Relaxed point defects in SiN3Ga3C (P3m1)

Each is one defect in a periodic cell, named by the atoms that it adds and removes. Nearby atoms may have rearranged, and its site needn't be the most stable one. Unless it was free, the lattice is the bulk crystal's, which may come from another functional.

One N vacancy (C12Ga36N35Si12, charge -3), loosely relaxed in r2SCAN:
95
Lattice="0 0 10.3164 9.442 5.4513 0 0 10.9026 0" pbc="T T T"
Si 0 5.456 0.001
Si 3.14 5.458 0.006
Si 6.294 5.461 0.001
Si 9.441 5.493 0.025
Si 1.57 8.196 0.015
Si 3.15 10.911 0.004
Si 6.305 10.91 0.002
Si 7.871 13.646 0.012
N 1.648 2.761 1.731
N 7.774 8.224 1.712
N -0.001 0.043 1.814
N -0.001 5.449 1.813
N 3.146 5.462 1.817
N 6.29 5.456 1.804
N 1.562 8.196 1.821
N 4.695 8.183 1.797
N 3.152 10.907 1.808
N 6.298 10.914 1.813
N 4.742 13.637 1.8
N 7.877 13.644 1.817
Ga 3.142 1.833 2.503
Ga 1.569 4.501 2.525
Ga 4.725 4.547 2.509
Ga 7.894 4.586 2.531
Ga 3.132 7.278 2.517
Ga 6.295 7.283 2.499
Ga 1.545 10.042 2.53
Ga 4.718 9.997 2.507
Ga 7.872 9.954 2.521
Ga 6.306 12.728 2.516
Ga 9.44 12.713 2.516
Ga 9.415 7.393 2.734
N 1.576 4.451 4.446
N 4.733 4.526 4.428
N 0 7.216 4.434
N 3.083 7.246 4.435
N 6.142 7.238 4.396
N 7.873 9.89 4.444
N 1.528 10.014 4.444
N 4.707 9.978 4.427
N 3.289 12.693 4.399
N 6.352 12.686 4.434
N 7.905 15.444 4.441
Ga 1.505 2.454 5.042
Ga 7.947 7.878 5.005
Ga 0.004 5.37 5.111
Ga 3.127 5.403 5.112
Ga 6.327 5.453 5.102
Ga 1.53 8.2 5.117
Ga 4.664 8.165 5.115
Ga 6.316 10.844 5.11
Ga 3.12 10.909 5.104
Ga 4.775 13.614 5.115
Ga 7.904 13.642 5.116
Ga 9.433 5.806 5.209
N 6.296 5.442 7.037
N 0.004 5.459 7.038
N 3.159 5.458 7.038
N 1.574 8.177 7.049
N 4.708 8.179 7.042
N 7.86 8.192 7.034
N 3.154 10.895 7.04
N 6.29 10.905 7.036
N 4.741 13.629 7.042
N 7.873 13.624 7.049
N 1.602 2.749 7.063
N 0.004 10.872 7.153
Ga 0.006 1.831 7.731
Ga 3.148 1.822 7.729
Ga 1.58 4.541 7.733
Ga 4.725 4.543 7.739
Ga 0.002 7.267 7.748
Ga 3.143 7.267 7.744
Ga 6.306 7.273 7.716
Ga 4.722 9.995 7.74
Ga 7.87 9.985 7.721
Ga 6.303 12.716 7.742
Ga 1.576 9.996 7.766
Ga 7.873 15.445 7.762
C 4.716 4.549 9.781
C 1.572 4.569 9.767
C 7.863 4.554 9.8
C 0 7.281 9.79
C 3.138 7.278 9.783
C 6.279 7.267 9.752
C 9.441 7.295 9.767
C 1.578 10.007 9.803
C 4.727 10 9.78
C 7.87 10.02 9.755
C 3.163 12.717 9.763
C 6.301 12.729 9.782
Si 1.582 2.741 10.293
Si 4.723 2.73 10.314
Si 4.719 8.18 10.311
Si 7.856 8.194 10.284

One N vacancy (C12Ga36N35Si12, charge +1), loosely relaxed in r2SCAN:
95
Lattice="0 0 10.3164 9.442 5.4513 0 0 10.9026 0" pbc="T T T"
Si 1.582 2.727 -0.001
Si 0.001 5.448 0.002
Si 3.149 5.451 -0.001
Si 6.291 5.457 -0.001
Si 1.573 8.172 0
Si 4.719 8.178 0.002
Si 0 10.902 0.011
Si 3.155 10.907 0.001
Si 6.298 10.903 -0.001
Si 4.725 13.628 0.002
Si 7.874 13.62 -0.001
N 1.568 2.72 1.812
N 6.305 5.447 1.812
N 0.002 5.45 1.811
N 3.149 5.451 1.81
N 1.574 8.186 1.812
N 4.723 8.177 1.811
N 7.878 8.17 1.811
N 0.001 10.902 1.815
N 3.141 10.899 1.813
N 6.297 10.902 1.81
N 4.723 13.628 1.811
N 7.871 13.637 1.812
Ga 0.002 1.809 2.519
Ga 3.15 1.817 2.501
Ga 1.575 4.542 2.502
Ga 4.723 4.542 2.502
Ga 0.001 7.266 2.5
Ga 3.148 7.269 2.501
Ga 6.295 7.268 2.5
Ga 1.568 9.998 2.519
Ga 4.722 9.993 2.502
Ga 7.87 9.992 2.501
Ga 6.296 12.719 2.501
Ga 7.877 15.448 2.52
N 3.15 1.818 4.424
N 1.575 4.54 4.426
N 4.723 4.544 4.425
N 0.001 7.265 4.424
N 3.145 7.269 4.425
N 6.293 7.269 4.423
N 4.72 9.996 4.426
N 7.869 9.99 4.425
N 6.298 12.72 4.425
N 0.001 1.805 4.456
N 1.565 9.999 4.456
N 7.878 15.45 4.458
Ga 1.583 2.729 5.112
Ga 4.725 2.727 5.111
Ga 0.001 5.447 5.111
Ga 3.148 5.452 5.113
Ga 6.289 5.457 5.111
Ga 1.573 8.168 5.111
Ga 4.719 8.178 5.11
Ga 7.861 8.179 5.11
Ga 3.155 10.908 5.113
Ga 6.296 10.901 5.113
Ga 7.87 13.619 5.112
Ga 0.002 10.902 5.174
N 1.572 2.711 7.038
N 0.001 5.451 7.035
N 3.147 5.456 7.038
N 6.308 5.458 7.036
N 1.56 8.189 7.036
N 4.721 8.177 7.035
N 7.871 8.158 7.035
N 3.134 10.907 7.038
N 6.297 10.897 7.038
N 4.721 13.627 7.035
N 7.882 13.635 7.036
Ga 0.001 1.847 7.753
Ga 3.154 1.82 7.755
Ga 1.571 4.547 7.752
Ga 4.72 4.536 7.751
Ga 7.839 4.525 7.753
Ga 0 7.26 7.754
Ga 3.151 7.272 7.752
Ga 6.288 7.272 7.753
Ga 1.6 9.98 7.753
Ga 4.724 9.988 7.752
Ga 7.875 9.994 7.751
Ga 6.29 12.72 7.75
C 0.002 1.804 9.776
C 1.574 4.541 9.783
C 4.724 4.542 9.782
C 7.878 4.547 9.775
C 0.002 7.264 9.783
C 3.145 7.27 9.782
C 6.292 7.27 9.782
C 1.564 10.001 9.777
C 4.721 9.994 9.783
C 7.87 9.989 9.782
C 3.15 12.72 9.785
C 6.298 12.721 9.781
Si 7.863 8.176 10.315

One N vacancy (C12Ga36N35Si12, charge -1), loosely relaxed in r2SCAN:
95
Lattice="0 0 10.3164 9.442 5.4513 0 0 10.9026 0" pbc="T T T"
Si 0.016 0.034 0.03
Si 6.302 5.455 0.014
Si 1.582 8.192 0.011
Si 4.735 8.183 0.01
Si 7.906 8.172 0.027
Si 6.313 10.901 0.013
Si 7.883 13.637 0.008
N 1.702 2.798 1.706
N 0.008 0.065 1.848
N 0.01 5.453 1.805
N 3.17 5.483 1.791
N 6.297 5.454 1.818
N 1.577 8.204 1.827
N 4.738 8.186 1.817
N 7.93 8.151 1.845
N 3.157 10.908 1.805
N 6.32 10.893 1.828
N 4.759 13.63 1.793
N 7.887 13.638 1.815
Ga 4.725 4.545 2.497
Ga 1.602 4.565 2.478
Ga 7.884 4.564 2.513
Ga 0.009 7.267 2.509
Ga 3.155 7.291 2.51
Ga 6.323 7.273 2.513
Ga 1.557 10.036 2.536
Ga 4.727 10 2.51
Ga 7.895 9.958 2.536
Ga 3.181 12.73 2.48
Ga 6.32 12.717 2.51
Ga 0.186 1.925 2.649
N 4.691 4.524 4.419
N 1.578 4.578 4.397
N 6.222 7.241 4.425
N 3.101 7.302 4.432
N 4.694 9.986 4.431
N 3.179 12.704 4.398
N 6.301 12.663 4.432
N 9.42 12.698 4.429
N 7.808 15.397 4.424
N 7.893 9.845 4.465
N 1.456 10.09 4.465
Ga 1.485 2.675 4.874
Ga 6.259 5.431 5.116
Ga 3.132 5.463 5.109
Ga 1.515 8.227 5.12
Ga 4.694 8.175 5.126
Ga 6.311 10.829 5.121
Ga 3.108 10.905 5.113
Ga 9.427 10.866 5.113
Ga 4.722 13.607 5.11
Ga 7.855 13.608 5.124
Ga 9.234 5.622 5.201
Ga 7.913 7.911 5.199
N 1.523 2.696 6.9
N 6.286 5.445 7.048
N 3.145 5.451 7.029
N 1.562 8.177 7.042
N 3.141 10.884 7.035
N 6.29 10.893 7.044
N 9.425 10.904 7.035
N 4.717 13.624 7.03
N 4.711 8.17 7.051
N 7.838 8.184 7.12
N 7.858 13.621 7.05
N 9.432 16.322 7.121
Ga 3.115 1.815 7.677
Ga 1.56 4.516 7.677
Ga 4.712 4.537 7.74
Ga 3.132 7.266 7.742
Ga 4.717 9.99 7.749
Ga 6.285 12.708 7.743
Ga 9.437 12.716 7.747
Ga 6.279 7.261 7.775
Ga 9.429 7.26 7.752
Ga 1.566 9.986 7.762
Ga 7.861 9.991 7.763
Ga 7.854 15.433 7.778
C 1.584 4.557 9.726
C 3.166 12.72 9.726
C 0.03 1.833 9.778
C 4.731 4.547 9.774
C 7.879 4.554 9.813
C 0.011 7.276 9.786
C 3.156 7.283 9.781
C 6.308 7.271 9.811
C 1.58 10.003 9.801
C 4.734 9.998 9.787
C 7.88 9.995 9.801
C 6.312 12.718 9.781
Si 1.612 2.746 10.265
Si 0.011 5.455 10.308
Si 3.157 5.463 10.294
Si 3.157 10.909 10.307
Si 4.737 13.629 10.296

One N vacancy (C12Ga36N35Si12, charge -2, atomic moments summing to 0.6 μB), loosely relaxed in r2SCAN:
95
Lattice="0 0 10.3164 9.442 5.4513 0 0 10.9026 0" pbc="T T T"
Si 6.302 5.452 0.004
Si 1.581 8.19 0.008
Si 4.734 8.178 0.007
Si 7.895 8.17 0.01
Si 6.312 10.897 0.009
Si 7.877 13.632 0.001
N 1.657 2.775 1.728
N 0.005 5.451 1.81
N 3.163 5.473 1.803
N 6.295 5.45 1.808
N 1.577 8.196 1.822
N 4.731 8.18 1.813
N 7.886 8.168 1.798
N 0.001 10.892 1.778
N 3.153 10.907 1.81
N 6.313 10.89 1.822
N 4.743 13.627 1.806
N 7.874 13.624 1.806
Ga 3.142 1.832 2.501
Ga 1.588 4.538 2.497
Ga 4.726 4.544 2.504
Ga 7.885 4.556 2.507
Ga 0.004 7.265 2.507
Ga 3.151 7.284 2.513
Ga 6.327 7.272 2.514
Ga 7.891 9.947 2.528
Ga 1.547 10.036 2.526
Ga 4.722 9.996 2.509
Ga 6.306 12.711 2.511
Ga 0.096 1.846 2.681
N 3.148 1.829 4.418
N 4.703 4.536 4.425
N 1.598 4.599 4.407
N 3.11 7.318 4.434
N 6.242 7.262 4.424
N 4.689 9.998 4.43
N 6.287 12.656 4.432
N 9.424 12.699 4.428
N 7.801 15.37 4.412
N 7.898 9.855 4.455
N 1.461 10.096 4.455
Ga 1.427 2.699 4.99
Ga 6.285 5.448 5.106
Ga 3.141 5.476 5.114
Ga 9.23 5.67 5.138
Ga 1.516 8.238 5.114
Ga 4.711 8.185 5.119
Ga 6.316 10.824 5.115
Ga 3.102 10.928 5.112
Ga 9.438 10.862 5.111
Ga 4.71 13.614 5.112
Ga 7.849 13.598 5.118
Ga 8.014 7.901 5.175
N 1.585 2.729 7.018
N 6.29 5.449 7.04
N 3.156 5.464 7.038
N 1.57 8.18 7.038
N 4.718 8.178 7.046
N 3.153 10.896 7.037
N 6.298 10.895 7.041
N 9.44 10.907 7.038
N 4.732 13.629 7.035
N 7.865 13.618 7.045
N 7.851 8.188 7.117
N 0.004 10.88 7.092
Ga 0.01 1.818 7.744
Ga 3.143 1.821 7.719
Ga 1.577 4.535 7.718
Ga 4.72 4.541 7.74
Ga 0.002 7.266 7.743
Ga 3.143 7.276 7.742
Ga 1.572 9.997 7.747
Ga 4.723 9.994 7.745
Ga 6.293 12.71 7.741
Ga 7.868 15.441 7.748
Ga 6.291 7.267 7.758
Ga 7.872 9.991 7.754
C 0.022 1.822 9.773
C 4.726 4.542 9.778
C 7.868 4.542 9.782
C 1.582 4.56 9.755
C 0.01 7.274 9.783
C 3.154 7.278 9.782
C 6.3 7.265 9.792
C 1.589 9.996 9.781
C 4.734 9.994 9.786
C 7.881 9.998 9.789
C 3.168 12.715 9.756
C 6.305 12.715 9.781
Si 0.01 0.011 10.315
Si 1.597 2.736 10.286
Si 0.009 5.452 10.315
Si 3.153 5.458 10.31
Si 3.155 10.906 10.313
Si 4.73 13.625 10.312

One C vacancy (C11Ga36N36Si12, charge +4), relaxed in r2SCAN:
95
Lattice="0 0 10.3164 9.442 5.4513 0 0 10.9026 0" pbc="T T T"
Si 6.29 5.446 0.032
Si 0.001 5.459 0.032
Si 3.197 5.482 0.015
Si 1.583 8.121 0.014
Si 4.672 8.199 0.016
Si 3.156 10.898 0.032
Si 6.252 10.937 0.014
Si 7.865 13.572 0.015
Si 4.774 13.654 0.015
Si 1.952 2.943 0.123
Si 7.492 8.396 0.122
Si 0.003 10.464 0.125
N 1.589 2.733 1.795
N 0.003 5.452 1.817
N 3.151 5.454 1.809
N 6.294 5.451 1.818
N 1.579 8.173 1.809
N 4.722 8.177 1.809
N 7.858 8.185 1.792
N 0.003 10.882 1.796
N 3.153 10.903 1.818
N 6.297 10.906 1.809
N 4.726 13.63 1.81
N 7.87 13.624 1.809
Ga 0.002 1.814 2.481
Ga 4.715 4.539 2.528
Ga 7.823 4.518 2.543
Ga 1.573 4.59 2.543
Ga 6.257 7.242 2.543
Ga 0.003 7.274 2.526
Ga 3.151 7.268 2.529
Ga 1.623 9.969 2.543
Ga 4.731 9.991 2.527
Ga 7.874 10.042 2.543
Ga 3.19 12.694 2.543
Ga 6.294 12.721 2.529
N 0.001 1.816 4.404
N 4.722 4.544 4.435
N 1.577 4.552 4.44
N 0.001 7.267 4.433
N 3.147 7.268 4.435
N 6.283 7.265 4.44
N 1.583 9.987 4.44
N 4.721 9.995 4.435
N 7.868 10.004 4.44
N 3.161 12.717 4.44
N 6.297 12.72 4.435
N 7.861 15.439 4.439
Ga 1.604 2.74 5.067
Ga 4.738 2.734 5.125
Ga 6.288 5.447 5.129
Ga 0.002 5.461 5.128
Ga 3.16 5.459 5.125
Ga 1.574 8.163 5.125
Ga 4.707 8.185 5.124
Ga 7.841 8.191 5.068
Ga 0.001 10.869 5.069
Ga 3.157 10.898 5.129
Ga 6.284 10.91 5.125
Ga 7.871 13.614 5.125
N 1.598 2.737 7.035
N 4.726 2.73 7.046
N 3.156 5.45 7.046
N 1.571 8.17 7.046
N 4.719 8.182 7.046
N 7.847 8.189 7.036
N 0.002 10.879 7.037
N 6.289 10.902 7.046
N 7.874 13.623 7.046
N 0.002 5.445 7.054
N 6.301 5.454 7.054
N 3.144 10.905 7.054
Ga 0.001 1.819 7.3
Ga 4.722 4.541 7.738
Ga 1.583 4.565 7.718
Ga 0 7.266 7.739
Ga 3.147 7.266 7.724
Ga 6.27 7.263 7.719
Ga 1.591 9.974 7.718
Ga 4.721 9.993 7.739
Ga 7.86 10.018 7.718
Ga 3.173 12.714 7.719
Ga 6.296 12.719 7.724
Ga 7.853 15.426 7.718
C 1.576 4.564 9.763
C 4.736 4.55 9.783
C 0.001 7.252 9.784
C 3.148 7.264 9.766
C 6.274 7.257 9.764
C 1.595 9.979 9.763
C 4.709 10.001 9.784
C 7.867 10.019 9.763
C 3.169 12.71 9.764
C 6.292 12.722 9.766
C 7.851 15.432 9.763

One C vacancy (C11Ga36N36Si12, charge -4), loosely relaxed in r2SCAN:
95
Lattice="0 0 10.3164 9.442 5.4513 0 0 10.9026 0" pbc="T T T"
N 0.003 5.458 1.811
N 3.157 5.456 1.814
N 6.294 5.451 1.809
N 1.579 8.167 1.813
N 4.714 8.179 1.814
N 7.859 8.186 1.844
N 0.003 10.887 1.847
N 3.156 10.899 1.811
N 6.291 10.91 1.814
N 4.732 13.633 1.815
N 7.869 13.619 1.812
N 1.591 2.735 1.851
Ga 0.002 1.817 2.453
Ga 3.135 1.827 2.481
Ga 1.576 4.525 2.483
Ga 4.727 4.545 2.493
Ga 0.002 7.267 2.493
Ga 3.149 7.267 2.496
Ga 6.313 7.281 2.477
Ga 1.561 10.001 2.48
Ga 4.722 9.995 2.494
Ga 7.87 9.976 2.48
Ga 6.296 12.721 2.496
Ga 7.886 15.453 2.479
N 0 1.817 4.411
N 4.718 4.539 4.426
N 7.858 4.539 4.418
N 1.572 4.556 4.422
N 0.001 7.274 4.425
N 3.149 7.268 4.426
N 6.287 7.259 4.416
N 1.588 9.99 4.42
N 4.728 9.99 4.425
N 7.873 10.009 4.419
N 3.157 12.709 4.42
N 6.294 12.72 4.426
Ga 0.002 0.01 5.121
Ga 1.565 2.719 5.125
Ga 4.712 2.72 5.124
Ga 3.141 5.447 5.125
Ga 0.002 5.451 5.123
Ga 6.298 5.452 5.122
Ga 1.575 8.186 5.124
Ga 4.733 8.171 5.122
Ga 7.877 8.173 5.12
Ga 3.148 10.902 5.124
Ga 6.304 10.898 5.124
Ga 7.869 13.637 5.123
N 1.587 2.731 7.019
N 6.293 5.449 7.037
N 0.002 5.453 7.039
N 3.151 5.453 7.041
N 1.578 8.171 7.04
N 4.714 8.175 7.038
N 7.847 8.189 7.009
N 0.001 10.879 7.011
N 3.151 10.9 7.039
N 6.292 10.907 7.04
N 4.725 13.627 7.04
N 7.865 13.621 7.039
Ga 3.116 1.825 7.78
Ga 1.567 4.51 7.779
Ga 4.725 4.542 7.761
Ga 7.891 4.561 7.775
Ga 0.001 7.264 7.759
Ga 3.148 7.266 7.766
Ga 6.322 7.278 7.774
Ga 1.552 10.013 7.778
Ga 4.718 9.993 7.76
Ga 7.874 9.964 7.776
Ga 6.293 12.718 7.766
Ga 9.433 7.265 8.097
C 4.717 4.537 9.788
C 1.584 4.565 9.789
C 0.004 7.275 9.786
C 3.148 7.265 9.791
C 6.269 7.268 9.786
C 1.594 9.97 9.79
C 4.731 9.99 9.788
C 7.858 10.022 9.789
C 3.177 12.714 9.79
C 6.296 12.721 9.79
C 7.859 15.424 9.787
Si 0.004 0.289 10.237
Si 1.319 2.578 10.244
Si 8.124 8.034 10.231
Si 0.001 5.439 10.296
Si 3.135 5.443 10.305
Si 6.312 5.461 10.294
Si 1.579 8.191 10.305
Si 4.737 8.168 10.304
Si 3.14 10.907 10.295
Si 6.311 10.897 10.305
Si 4.711 13.618 10.306
Si 7.872 13.645 10.302

One C vacancy (C11Ga36N36Si12, charge +2), loosely relaxed in r2SCAN:
95
Lattice="0 0 10.3164 9.442 5.4513 0 0 10.9026 0" pbc="T T T"
Si 4.739 2.736 0.008
Si 1.725 2.811 0.036
Si 6.288 5.445 0.012
Si 0.002 5.462 0.016
Si 3.166 5.461 0.009
Si 1.574 8.157 0.009
Si 4.703 8.188 0.007
Si 7.722 8.262 0.034
Si 0.003 10.733 0.031
Si 3.159 10.897 0.011
Si 6.278 10.913 0.009
Si 7.87 13.606 0.007
N 0.002 0.008 1.787
N 1.568 2.721 1.79
N 4.72 2.724 1.811
N 3.146 5.45 1.811
N 6.294 5.45 1.812
N 0.002 5.451 1.816
N 1.574 8.181 1.811
N 4.725 8.176 1.809
N 7.876 8.172 1.79
N 3.151 10.902 1.812
N 6.299 10.901 1.811
N 7.87 13.631 1.81
Ga 0.001 1.815 2.509
Ga 4.718 4.54 2.514
Ga 7.855 4.538 2.516
Ga 1.572 4.559 2.521
Ga 0.001 7.272 2.514
Ga 3.149 7.27 2.512
Ga 6.281 7.257 2.518
Ga 1.59 9.99 2.517
Ga 4.726 9.991 2.513
Ga 7.871 10.009 2.52
Ga 3.163 12.708 2.52
Ga 6.296 12.72 2.513
N 0.001 1.817 4.423
N 3.144 1.82 4.434
N 1.574 4.537 4.436
N 4.723 4.544 4.428
N 0.001 7.266 4.429
N 3.147 7.268 4.427
N 6.3 7.271 4.433
N 1.57 9.997 4.432
N 4.721 9.995 4.427
N 7.87 9.989 4.435
N 6.297 12.719 4.428
N 7.874 15.448 4.432
Ga 1.575 2.725 5.12
Ga 4.727 2.728 5.115
Ga 6.293 5.449 5.118
Ga 0.001 5.455 5.12
Ga 3.153 5.454 5.119
Ga 1.574 8.172 5.118
Ga 4.718 8.18 5.115
Ga 7.869 8.176 5.119
Ga 0.001 10.901 5.117
Ga 3.152 10.901 5.118
Ga 6.292 10.904 5.119
Ga 7.871 13.624 5.118
N 4.723 2.726 7.038
N 0.002 5.45 7.044
N 6.295 5.45 7.041
N 3.152 5.451 7.042
N 1.574 8.174 7.04
N 4.724 8.177 7.037
N 3.151 10.901 7.041
N 6.295 10.901 7.041
N 7.872 13.625 7.041
N 1.577 2.726 7.07
N 7.869 8.177 7.068
N 0.002 10.9 7.067
Ga 0.001 1.816 7.664
Ga 4.721 4.54 7.74
Ga 1.579 4.562 7.734
Ga 0.001 7.268 7.741
Ga 3.15 7.27 7.736
Ga 6.278 7.26 7.733
Ga 1.591 9.981 7.73
Ga 4.725 9.99 7.74
Ga 7.866 10.012 7.734
Ga 3.167 12.71 7.732
Ga 6.296 12.718 7.736
Ga 7.854 15.432 7.73
C 4.724 4.544 9.781
C 7.856 4.538 9.769
C 1.57 4.557 9.772
C 0.002 7.265 9.782
C 3.15 7.274 9.777
C 6.285 7.257 9.77
C 1.592 9.992 9.767
C 4.721 9.995 9.78
C 7.876 10.008 9.77
C 3.159 12.709 9.769
C 6.3 12.715 9.777

One C vacancy (C11Ga36N36Si12, charge -2), loosely relaxed in r2SCAN:
95
Lattice="0 0 10.3164 9.442 5.4513 0 0 10.9026 0" pbc="T T T"
Si 4.743 8.189 0.002
Si 6.299 10.875 0.002
Si 8.049 8.059 0.125
N 1.56 2.741 1.786
N 4.718 2.734 1.807
N 3.146 5.468 1.812
N 6.279 5.459 1.814
N 9.424 5.476 1.767
N 1.565 8.183 1.805
N 4.717 8.184 1.823
N 3.143 10.911 1.798
N 6.291 10.905 1.822
N 9.432 10.915 1.817
N 7.858 13.626 1.808
N 7.832 8.201 1.934
Ga 3.121 1.835 2.466
Ga 1.567 4.54 2.483
Ga 4.713 4.547 2.499
Ga 7.871 4.558 2.47
Ga 3.139 7.283 2.5
Ga 6.284 7.272 2.539
Ga 9.438 7.278 2.49
Ga 1.545 10.019 2.454
Ga 4.71 10.003 2.5
Ga 7.862 10.005 2.541
Ga 6.284 12.722 2.498
Ga 9.437 12.728 2.497
N 0.022 1.803 4.423
N 1.581 4.55 4.413
N 4.725 4.538 4.425
N 0.008 7.268 4.423
N 3.162 7.272 4.426
N 1.588 9.986 4.391
N 4.731 9.989 4.427
N 3.161 12.712 4.401
N 6.3 12.708 4.424
N 7.865 15.437 4.402
N 6.312 7.264 4.468
N 7.882 9.984 4.471
Ga 1.587 2.721 5.109
Ga 3.152 5.45 5.116
Ga 6.303 5.443 5.125
Ga 0.014 5.451 5.128
Ga 1.583 8.182 5.113
Ga 4.739 8.175 5.135
Ga 0.011 10.888 5.101
Ga 3.149 10.901 5.106
Ga 6.305 10.892 5.135
Ga 4.722 13.619 5.113
Ga 7.873 13.627 5.11
Ga 7.917 8.149 5.181
N 1.624 2.735 7.002
N 0.009 5.446 7.043
N 6.302 5.444 7.041
N 3.166 5.454 7.033
N 1.595 8.158 7.034
N 0.012 10.835 6.987
N 3.16 10.894 7.028
N 4.747 13.618 7.034
N 7.871 13.603 7.028
N 7.956 8.124 7.118
N 4.753 8.169 7.053
N 6.318 10.873 7.053
Ga 1.585 4.532 7.742
Ga 4.732 4.536 7.749
Ga 0.009 7.26 7.747
Ga 1.572 9.986 7.747
Ga 7.878 15.431 7.738
Ga 3.169 7.265 7.755
Ga 6.345 7.26 7.786
Ga 7.901 9.949 7.788
Ga 4.728 9.988 7.756
Ga 3.153 12.721 7.751
Ga 6.306 12.695 7.754
Ga 0.143 1.712 7.973
C 3.114 1.84 9.776
C 4.697 4.549 9.782
C 1.592 4.655 9.765
C 3.158 7.307 9.786
C 6.314 7.275 9.807
C 1.53 10.024 9.774
C 4.71 10.002 9.788
C 7.884 9.963 9.81
C 6.271 12.688 9.785
C 9.425 12.736 9.78
C 7.78 15.376 9.761
Si 1.395 2.82 10.205
Si 9.257 5.586 10.179
Si 4.688 2.724 10.309
Si 3.145 5.491 10.311
Si 6.275 5.455 10.307
Si 1.553 8.215 10.307
Si 3.109 10.927 10.295
Si 9.433 10.919 10.31
Si 7.838 13.613 10.307

One C vacancy (C11Ga36N36Si12, charge +3, atomic moments summing to 0.4 μB), relaxed in r2SCAN:
95
Lattice="0 0 10.3164 9.442 5.4513 0 0 10.9026 0" pbc="T T T"
Si 6.288 5.446 0.022
Si 0.002 5.462 0.024
Si 3.182 5.471 0.013
Si 1.578 8.139 0.013
Si 4.689 8.194 0.014
Si 3.159 10.896 0.021
Si 6.265 10.924 0.013
Si 4.756 13.647 0.013
Si 7.868 13.589 0.012
Si 1.835 2.875 0.079
Si 7.615 8.325 0.076
Si 0.003 10.606 0.077
N 1.581 2.728 1.796
N 4.722 2.726 1.811
N 0.002 5.451 1.817
N 3.149 5.452 1.811
N 6.295 5.45 1.815
N 1.577 8.176 1.811
N 4.724 8.177 1.811
N 7.865 8.18 1.795
N 0.003 10.894 1.795
N 3.152 10.902 1.815
N 6.297 10.904 1.81
N 7.87 13.627 1.81
Ga 0.001 1.815 2.493
Ga 4.717 4.539 2.522
Ga 7.839 4.527 2.53
Ga 1.574 4.576 2.532
Ga 6.269 7.249 2.531
Ga 0.002 7.273 2.52
Ga 3.15 7.268 2.521
Ga 1.608 9.978 2.53
Ga 4.729 9.991 2.521
Ga 7.87 10.026 2.531
Ga 3.176 12.701 2.532
Ga 6.295 12.72 2.521
N 0.001 1.816 4.411
N 1.576 4.546 4.438
N 4.722 4.544 4.432
N 0.001 7.267 4.431
N 3.148 7.269 4.431
N 6.291 7.268 4.437
N 1.577 9.991 4.436
N 4.721 9.996 4.432
N 7.869 9.997 4.437
N 3.153 12.719 4.438
N 6.296 12.72 4.431
N 7.866 15.442 4.436
Ga 1.589 2.733 5.09
Ga 4.732 2.732 5.121
Ga 6.29 5.448 5.124
Ga 0.002 5.458 5.124
Ga 3.157 5.457 5.122
Ga 1.574 8.167 5.122
Ga 4.713 8.183 5.121
Ga 7.856 8.184 5.09
Ga 0.001 10.885 5.09
Ga 3.154 10.899 5.124
Ga 6.288 10.908 5.122
Ga 7.87 13.618 5.122
N 1.592 2.734 7.049
N 4.725 2.729 7.042
N 0.003 5.446 7.048
N 3.155 5.452 7.043
N 6.298 5.452 7.048
N 1.573 8.171 7.044
N 4.721 8.18 7.043
N 7.853 8.186 7.049
N 0.001 10.884 7.049
N 3.147 10.903 7.048
N 6.291 10.902 7.043
N 7.872 13.622 7.043
Ga 0.001 1.817 7.463
Ga 4.721 4.541 7.739
Ga 1.583 4.566 7.726
Ga 0.001 7.266 7.74
Ga 3.149 7.268 7.731
Ga 6.272 7.26 7.727
Ga 1.592 9.975 7.725
Ga 4.722 9.993 7.739
Ga 7.863 10.018 7.727
Ga 3.172 12.713 7.726
Ga 6.295 12.718 7.731
Ga 7.851 15.426 7.725
C 4.729 4.547 9.782
C 7.851 4.532 9.767
C 1.574 4.563 9.767
C 0.001 7.259 9.783
C 3.149 7.27 9.772
C 6.277 7.257 9.767
C 1.595 9.983 9.766
C 4.715 9.997 9.782
C 7.871 10.016 9.767
C 3.166 12.708 9.767
C 6.295 12.718 9.772
